Relaxed point defects in YHfN2 (R-3m)

Each is one defect in a periodic cell, named by the atoms that it adds and removes. Nearby atoms may have rearranged, and its site needn't be the most stable one. Unless it was free, the lattice is the bulk crystal's, which may come from another functional.

Bi in place of one Y atom (BiHf16N32Y15), relaxed in PBEsol:
64
Lattice="6.5504 -3.7819 -5.4342 0 7.5637 -5.4342 6.5504 3.7819 5.4342" pbc="T T T"
N 6.554 1.873 -9.321
N 4.899 4.739 -9.321
N 8.209 4.74 -9.321
Hf 4.901 2.829 -8.115
Hf 8.208 2.829 -8.115
Hf 6.554 5.693 -8.115
N 6.554 3.784 -6.907
Y 4.914 -0.938 -5.433
Y 3.279 1.893 -5.433
Y 6.554 1.886 -5.425
Y 1.644 4.725 -5.433
Y 4.91 4.733 -5.426
Y 8.198 4.733 -5.425
N 3.284 0 -3.952
N 9.824 0 -3.952
N 1.642 2.844 -3.952
N 11.467 2.844 -3.952
N 4.912 8.508 -3.952
N 8.196 8.508 -3.952
N 6.554 -0.011 -3.944
N 4.92 2.841 -3.942
N 8.188 2.841 -3.942
N 3.268 5.681 -3.944
N 6.554 5.671 -3.942
N 9.841 5.681 -3.944
Hf 1.658 0.957 -2.75
Hf 3.279 -1.889 -2.716
Hf 4.915 0.945 -2.716
Hf 8.193 0.945 -2.716
Hf 0.004 3.784 -2.716
Hf 3.276 3.784 -2.716
Hf 6.554 3.784 -2.716
Hf 9.832 3.784 -2.716
Hf 4.915 6.623 -2.716
Hf 8.193 6.623 -2.716
N 4.912 -0.94 -1.48
N 8.197 -0.94 -1.479
N 3.268 1.887 -1.488
N 6.554 1.897 -1.489
N 9.841 1.887 -1.488
N 1.642 4.724 -1.48
N 4.92 4.727 -1.489
N 8.188 4.727 -1.489
N 11.467 4.724 -1.479
N 3.284 7.568 -1.479
N 6.554 7.579 -1.488
N 9.824 7.568 -1.479
Bi 0.004 0.002 0.001
Y 3.285 0.002 0.001
Y 6.554 0.002 0.001
Y 9.824 0.002 0.001
Y 1.644 2.843 0.001
Y 4.91 2.835 -0.006
Y 8.198 2.835 -0.006
Y 3.279 5.675 0.001
Y 6.554 5.682 -0.006
Y 4.914 8.506 0.001
N 6.554 3.784 1.476
Hf 3.279 1.893 2.719
Hf 6.554 1.875 2.684
Hf 4.901 4.739 2.684
N 4.899 2.829 3.89
N 8.209 2.828 3.889
N 6.554 5.695 3.889

Bi in place of one Hf atom (BiHf15N32Y16), relaxed in PBEsol:
64
Lattice="6.5504 -3.7819 -5.4342 0 7.5637 -5.4342 6.5504 3.7819 5.4342" pbc="T T T"
N 6.554 1.897 -9.38
N 4.92 4.728 -9.38
N 8.189 4.728 -9.38
Hf 4.922 2.841 -8.146
Hf 8.186 2.841 -8.146
Hf 6.554 5.669 -8.146
N 6.554 3.784 -6.901
Y 4.92 -0.95 -5.433
Y 3.279 1.893 -5.433
Y 6.554 1.876 -5.446
Y 1.638 4.736 -5.433
Y 4.902 4.738 -5.446
Y 8.207 4.738 -5.446
N 3.275 -0.005 -3.951
N 9.834 -0.005 -3.951
N 1.633 2.838 -3.951
N 4.811 2.778 -3.994
N 8.298 2.777 -3.994
N 11.475 2.839 -3.951
N 6.554 5.798 -3.994
N 4.913 8.519 -3.951
N 8.196 8.518 -3.951
N 6.554 -0.002 -3.944
N 3.276 5.677 -3.944
N 9.833 5.677 -3.944
Hf 3.279 -1.888 -2.716
Hf 4.897 0.914 -2.716
Hf 8.211 0.914 -2.715
Hf 0.004 3.784 -2.716
Hf 3.24 3.784 -2.716
Bi 6.556 3.785 -2.715
Hf 9.869 3.784 -2.716
Hf 4.897 6.654 -2.715
Hf 8.211 6.655 -2.716
N 4.913 -0.951 -1.48
N 8.195 -0.95 -1.48
N 3.276 1.891 -1.487
N 9.833 1.891 -1.487
N 1.633 4.73 -1.48
N 11.475 4.73 -1.48
N 3.275 7.572 -1.48
N 6.554 7.57 -1.487
N 9.834 7.573 -1.48
N 6.555 1.771 -1.438
N 4.811 4.791 -1.438
N 8.297 4.79 -1.437
Y 0.004 0.002 0.001
Y 3.272 0.002 0.001
Y 6.554 0.002 0.002
Y 9.837 0.002 0.001
Y 1.638 2.832 0.001
Y 4.902 2.83 0.014
Y 8.207 2.83 0.015
Y 3.279 5.675 0.002
Y 6.554 5.692 0.015
Y 4.92 8.518 0.001
N 6.554 3.784 1.47
Hf 3.279 1.893 2.718
Hf 6.554 1.899 2.715
Hf 4.922 4.726 2.715
Hf 8.187 4.727 2.714
N 4.92 2.84 3.948
N 8.189 2.841 3.949
N 6.554 5.671 3.949

Bi in place of one N atom (BiHf16N31Y16), relaxed in PBEsol:
64
Lattice="6.5504 -3.7819 -5.4342 0 7.5637 -5.4342 6.5504 3.7819 5.4342" pbc="T T T"
Y 6.554 3.784 -10.847
N 6.555 1.854 -9.421
N 4.883 4.749 -9.421
N 8.226 4.749 -9.422
Bi 6.555 3.785 -6.803
Y 3.293 1.901 -5.446
Y 9.816 1.902 -5.446
Y 6.555 7.55 -5.446
Y 6.554 1.691 -5.279
Y 4.741 4.831 -5.278
Y 8.368 4.832 -5.279
N 3.265 0.009 -3.951
N 9.843 0.009 -3.951
N 1.64 2.822 -3.951
N 11.467 2.823 -3.952
N 4.93 8.519 -3.951
N 8.179 8.519 -3.952
N 6.554 0.022 -3.932
N 4.907 2.833 -3.916
N 8.202 2.833 -3.915
N 3.296 5.664 -3.932
N 6.555 5.686 -3.915
N 9.812 5.665 -3.931
Hf 6.554 -1.686 -2.856
Hf 1.816 6.519 -2.856
Hf 11.292 6.519 -2.856
Hf 3.286 -1.893 -2.722
Hf 4.879 0.964 -2.693
Hf 8.229 0.964 -2.692
Hf 3.275 3.743 -2.693
Hf 9.834 3.744 -2.693
Hf 0.004 3.792 -2.722
Hf 6.555 3.784 -2.712
Hf 4.949 6.644 -2.692
Hf 8.159 6.644 -2.693
N 4.895 -0.904 -1.498
N 8.215 -0.903 -1.498
N 3.275 1.891 -1.483
N 6.555 1.9 -1.473
N 9.834 1.891 -1.483
N 1.664 4.691 -1.498
N 4.923 4.726 -1.473
N 8.185 4.726 -1.472
N 11.445 4.691 -1.497
N 3.325 7.566 -1.498
N 6.554 7.571 -1.483
N 9.785 7.565 -1.497
Y 3.277 0.03 -0.026
Y 9.831 0.03 -0.025
Y 1.665 2.823 -0.026
Y 4.921 2.841 0.007
Y 8.188 2.841 0.008
Y 11.443 2.823 -0.026
Y 6.554 5.671 0.008
Y 4.942 8.499 -0.025
Y 8.166 8.499 -0.026
N 6.554 3.784 1.483
Hf 3.272 1.889 2.711
Hf 6.555 1.903 2.712
Hf 4.925 4.725 2.712
Hf 8.183 4.724 2.712
N 4.925 2.844 3.935
N 8.182 2.844 3.935
N 6.554 5.664 3.935
